Relaxed surfaces of MgCdSSe (Pca21)

Miller indices refer to the conventional cell with roughly a = 7.2 Å, b = 8.4 Å, c = 6.8 Å. A slab's termination, or an adsorbate's site, needn't be the most stable one. Unless it was free, the lattice is the bulk crystal's, which may come from another functional.

A (010) slab (8 Cd, 8 Mg, 8 S and 8 Se atoms), relaxed in r2SCAN:
32
Lattice="6.7586 0 0 0 7.2128 0 0 0 28.8824" pbc="T T F"
Se 2.627 0.386 6.988
Se 6.007 3.22 6.988
Cd 0.2 0.923 7.636
Cd 3.579 2.683 7.636
Mg 6.742 4.276 9.202
Mg 3.363 6.544 9.202
S 2.474 4.234 9.322
S 5.853 6.585 9.322
S 2.45 0.652 11.117
S 5.829 2.955 11.117
Mg 6.735 0.663 11.227
Mg 3.356 2.944 11.227
Cd 6.606 4.133 13.242
Cd 3.226 6.686 13.242
Se 2.504 4.138 13.322
Se 5.883 6.681 13.322
Se 2.504 0.532 15.56
Cd 6.606 0.527 15.64
Cd 3.226 3.08 15.64
Se 5.883 3.075 15.56
Mg 6.735 4.269 17.655
Mg 3.356 6.55 17.655
S 2.45 4.258 17.766
S 5.829 6.561 17.766
S 2.474 0.628 19.561
S 5.853 2.978 19.561
Mg 6.742 0.669 19.68
Mg 3.363 2.937 19.68
Cd 0.2 4.53 21.246
Cd 3.579 6.29 21.246
Se 2.627 3.993 21.895
Se 6.007 6.827 21.895

A (120) slab (12 Cd, 12 Mg, 12 S and 12 Se atoms), relaxed in r2SCAN:
48
Lattice="6.7586 0 0 0 16.6949 0 0 0 23.1085" pbc="T T F"
Se 2.663 1.998 6.878
Se 2.673 14.422 7.08
S 2.506 6.37 7.155
S 2.51 10.413 7.407
Cd 0.307 2.027 7.78
Mg 0.292 6.369 7.879
Cd 0.301 14.415 7.925
Mg 0.264 10.391 8.031
Cd 3.177 4.206 8.206
Mg 3.328 8.334 8.299
Cd 3.18 16.62 8.419
Se 5.859 4.223 8.488
S 5.821 8.348 8.498
Mg 3.324 12.393 8.508
S 5.83 12.373 8.742
Se 5.872 16.603 8.705
Se 2.473 3.968 10.828
Se 2.457 8.292 10.781
S 2.408 12.59 10.841
S 2.429 16.601 10.936
Cd 6.554 8.316 10.999
Cd 6.573 3.979 11.059
Mg 6.703 12.578 11.06
Mg 6.724 16.598 11.156
Mg 3.323 1.888 12.048
Cd 3.194 10.488 12.05
Mg 3.345 14.564 11.953
Cd 3.175 6.151 12.109
S 5.808 14.56 12.172
S 5.788 1.877 12.268
Se 5.837 6.174 12.327
Se 5.852 10.499 12.281
S 2.45 2.094 14.367
Se 2.493 14.558 14.403
Mg 6.703 2.073 14.601
S 2.441 6.119 14.61
Se 2.48 10.243 14.621
Cd 6.559 14.541 14.69
Mg 6.707 6.133 14.81
Cd 6.556 10.261 14.903
Mg 3.643 4.075 15.078
Cd 3.681 0.052 15.184
Mg 3.671 8.098 15.229
Cd 3.686 12.439 15.329
S 5.89 4.053 15.701
Se 6.052 0.045 16.029
S 5.886 8.096 15.953
Se 6.043 12.468 16.23

A (100) slab (8 Cd, 8 Mg, 8 S and 8 Se atoms), relaxed in r2SCAN:
32
Lattice="6.7586 0 0 0 8.4038 0 0 0 26.5389" pbc="T T F"
Se 6.062 5.37 7.034
S 5.943 0.926 7.146
Mg 3.697 0.964 7.755
Cd 3.681 5.355 7.865
Cd 6.56 3.096 8.223
Se 2.506 3.092 8.398
Mg 6.732 7.428 8.419
S 2.484 7.452 8.59
S 5.818 7.459 10.759
Se 5.893 3.052 10.853
Mg 3.356 7.455 10.905
Cd 3.242 3.034 10.976
Se 2.493 5.331 12.034
Cd 6.588 5.338 11.951
Mg 6.706 0.943 12.075
S 2.42 0.931 12.168
S 5.799 0.931 14.371
Mg 3.326 0.943 14.464
Se 5.872 5.331 14.505
Cd 3.209 5.338 14.588
Cd 6.621 3.034 15.563
Mg 6.735 7.455 15.634
Se 2.514 3.052 15.686
S 2.438 7.459 15.78
S 5.863 7.452 17.949
Se 5.885 3.092 18.141
Mg 3.353 7.428 18.12
Cd 3.181 3.096 18.316
Cd 0.301 5.355 18.674
Mg 0.318 0.964 18.784
S 2.564 0.926 19.393
Se 2.682 5.37 19.505

A (110) slab (8 Cd, 8 Mg, 8 S and 8 Se atoms), relaxed in r2SCAN with the first 14 atoms held:
32
Lattice="6.7586 0 0 0 11.0746 0 0 0 24.5788" pbc="T T F"
Mg 0.039 8.193 10.177
S 2.504 8.175 10.176
Mg 3.419 5.9 10.38
S 5.883 5.918 10.381
Se 2.571 0.978 11.43
Cd 6.673 0.976 11.434
Mg 3.419 9.669 11.897
S 5.883 9.667 11.916
Se 2.571 5.076 12.665
Cd 6.673 5.081 12.663
Cd 3.293 2.635 13.367
Se 5.951 2.639 13.365
Mg 0.039 9.121 14.133
S 2.504 9.123 14.115
Se 2.703 0.433 7.042
Se 6.033 8.739 7.785
Cd 0.298 11.072 7.781
Cd 3.616 9.454 8.276
S 2.578 4.477 8.617
Cd 3.228 2.103 9.032
Se 5.936 1.992 9.087
Mg 0.316 4.25 9.138
Se 5.952 6.723 14.602
Cd 3.272 6.714 14.677
Mg 3.657 10.772 15.442
Mg 6.745 1.707 15.699
S 2.5 1.82 15.679
S 5.937 10.532 15.89
Cd 0.243 5.254 16.506
Mg 3.68 3.619 16.827
Se 2.658 5.89 17.088
S 5.935 3.24 17.394
